Relaxed structures from a DFT study of an O dangling bond (backed by one Ge) near the interface of GeO2 on Ge(001)

They can include metastable forms and reference structures, such as a clean host or a free molecule. Learned potentials proposed many of the starting structures, and made any amorphous part.

A reaction's end (Ge124H6O63), relaxed in HSE06:
193
Lattice="11.3532 0 0 0 11.3532 0 0.4811 -0.3806 28.5721" pbc="T T T"
O 5.034 4.846 0.138
H 4.343 9.286 0.068
O 5.81 0.557 0.59
O 8.591 8.243 0.813
O 3.174 2.842 0.851
H 11.165 5.422 1.037
Ge 7.215 1.358 1.327
Ge 2.038 7.444 1.298
Ge 9.773 9.485 1.32
Ge 1.972 1.664 1.42
Ge 4.296 4.038 1.524
Ge 3.869 9.175 1.501
Ge 10.198 4.356 1.552
Ge 7.463 7.121 1.659
Ge 0.197 8.4 2.664
Ge 3.045 11.187 2.697
Ge 8.613 11.191 2.664
Ge 0.194 2.742 2.767
Ge 5.921 2.786 2.838
Ge 2.951 5.639 2.753
Ge 5.743 8.356 2.865
Ge 8.744 5.597 3.031
Ge 10.079 1.262 4.099
Ge 4.487 1.255 4.157
Ge 1.561 4.199 4.198
Ge 1.528 9.883 4.15
Ge 7.193 9.86 4.179
Ge 7.266 4.167 4.323
Ge 4.401 6.911 4.283
Ge 10.223 7.046 4.271
Ge 3.028 2.726 5.537
Ge 8.716 2.689 5.607
Ge 2.966 8.427 5.581
Ge 8.683 8.457 5.573
Ge 0.118 11.252 5.598
Ge 5.817 5.543 5.716
Ge 0.208 5.583 5.688
Ge 5.854 11.256 5.66
Ge 1.576 1.333 6.97
Ge 10.109 4.137 7.035
Ge 7.277 7.025 7.012
Ge 4.406 9.821 7.021
Ge 7.29 1.308 7.059
Ge 4.401 4.099 7.072
Ge 1.613 7.006 7.076
Ge 10.072 9.843 7.05
Ge 2.982 -0.092 8.398
Ge 0.188 2.73 8.442
Ge 8.675 5.581 8.412
Ge 5.847 8.416 8.442
Ge 8.681 -0.102 8.496
Ge 5.853 2.71 8.467
Ge 3.014 5.563 8.484
Ge 0.149 8.408 8.452
Ge 7.269 4.176 9.84
Ge 1.594 9.834 9.832
Ge 4.397 1.296 9.85
Ge 10.131 1.319 9.882
Ge 1.583 4.138 9.895
Ge 4.455 6.987 9.88
Ge 10.077 6.978 9.864
Ge 7.243 9.828 9.897
Ge 8.708 2.787 11.245
Ge 0.201 -0.128 11.274
Ge 5.779 -0.119 11.285
Ge 3.021 2.716 11.305
Ge 5.852 5.548 11.293
Ge 11.497 5.563 11.281
Ge 3.025 8.436 11.257
Ge 8.667 8.394 11.3
Ge 7.206 1.392 12.572
Ge 1.594 7.006 12.632
Ge 1.629 1.252 12.718
Ge 4.427 4.151 12.736
Ge 10.107 4.156 12.742
Ge 7.237 6.971 12.721
Ge 10.135 9.811 12.683
Ge 4.385 9.832 12.77
Ge 8.632 -0.033 13.887
Ge 5.854 2.716 14.14
Ge 11.571 2.679 14.082
Ge 2.966 5.599 14.082
Ge 8.68 5.6 14.15
Ge 0.24 8.386 14.117
Ge 5.784 8.365 14.145
Ge 2.994 -0.119 14.274
Ge 7.32 9.859 15.306
Ge 10.065 1.249 15.379
Ge 1.631 4.109 15.488
Ge 10.188 6.96 15.541
Ge 7.264 4.162 15.554
Ge 4.276 7.014 15.613
Ge 4.521 1.265 15.652
Ge 1.56 9.771 15.724
Ge 9.179 8.938 16.554
Ge 10.893 10.762 16.726
Ge 8.949 2.889 16.787
Ge 3.333 3.03 16.925
Ge 11.355 5.264 16.875
Ge 5.643 5.446 16.868
Ge 6.033 11.127 16.894
O 10.099 4.104 17.308
Ge 2.961 8.397 17.274
O 4.492 4.25 17.499
H 6.923 0.622 17.799
H 0.601 5.655 18.205
O 6.403 6.409 18.152
O 8.44 8.786 18.164
O 8.453 2.166 18.326
O 10.817 0.12 18.361
O 2.536 2.465 18.393
Ge 4.722 9.708 18.379
O 2.103 7.443 18.575
O 3.98 11.043 19.261
O 10.7 7.473 19.367
O 6.734 3.899 19.572
O 5.537 8.709 19.597
Ge 6.368 7.182 19.718
Ge 9.207 8.361 19.664
O 1.101 9.72 19.729
Ge 8.224 3.004 19.831
Ge 0.978 7.987 19.808
Ge 11.066 10.766 19.926
Ge 2.601 2.936 20.076
O 9.615 3.977 20.204
O 3.861 4.109 20.29
O 1.099 3.734 20.421
O 7.967 7.423 20.423
O 9.707 9.812 20.506
Ge 5.503 4.392 20.738
Ge 3.956 0.206 20.911
O 5.621 6.124 20.9
O 11.461 0.688 21.004
O 2.804 1.494 21.022
O 8.01 1.875 21.14
Ge 10.961 3.862 21.297
O 5.556 0.719 21.362
O 1.279 7.536 21.471
O 3.488 10.223 21.916
Ge 6.562 1.913 22.123
O 10.918 5.379 22.119
O 5.944 3.539 22.188
O 10.721 2.734 22.596
O 5.682 8.428 22.587
Ge 11.185 1.061 22.683
Ge 0.445 6.703 22.763
Ge 4.397 9.475 23.191
O 9.959 -0.005 23.253
O 3.205 3.078 23.455
O 10.492 7.549 23.607
O 6.976 1.486 23.741
O 7.728 6.477 23.673
O 1.124 0.923 23.846
Ge 6.123 7.189 23.762
O 4.709 6.14 23.941
O 1.717 6.16 23.869
O 3.204 8.554 24.075
O 4.997 10.79 24.177
Ge 2.268 2.134 24.414
H 1.438 4.365 24.393
Ge 3.214 6.868 24.531
Ge 9.237 6.777 24.584
Ge 6.526 0.09 24.663
O 7.889 10.348 24.68
Ge 9.487 -0.278 24.915
O 1.006 3.655 24.918
O 10.005 5.292 25.124
O 6.02 8.219 25.182
O 10.48 9.816 25.579
H 9.466 0.978 25.76
O 2.834 1.503 25.945
Ge 11.163 4.392 26.048
O 8.731 7.675 26.004
O 6.382 0.675 26.302
O 3.066 6.653 26.259
Ge 7.09 8.03 26.525
O 1.714 10.207 26.496
O 10.388 3.029 26.797
O 0.488 7.767 26.911
Ge 11.539 9.478 26.892
Ge 2.663 0.189 27.054
O 0.81 5.164 27.246
O 6.436 6.608 27.28
Ge 1.749 6.66 27.435
O 6.873 9.455 27.504
O 4.181 10.804 27.516
Ge 5.92 10.943 27.571
O 8.148 4.351 27.69
Ge 9.369 3.213 28.239
Ge 6.969 5.419 28.442
O 10.838 9.923 28.433
O 1.786 0.739 28.462
O 8.623 1.649 28.543
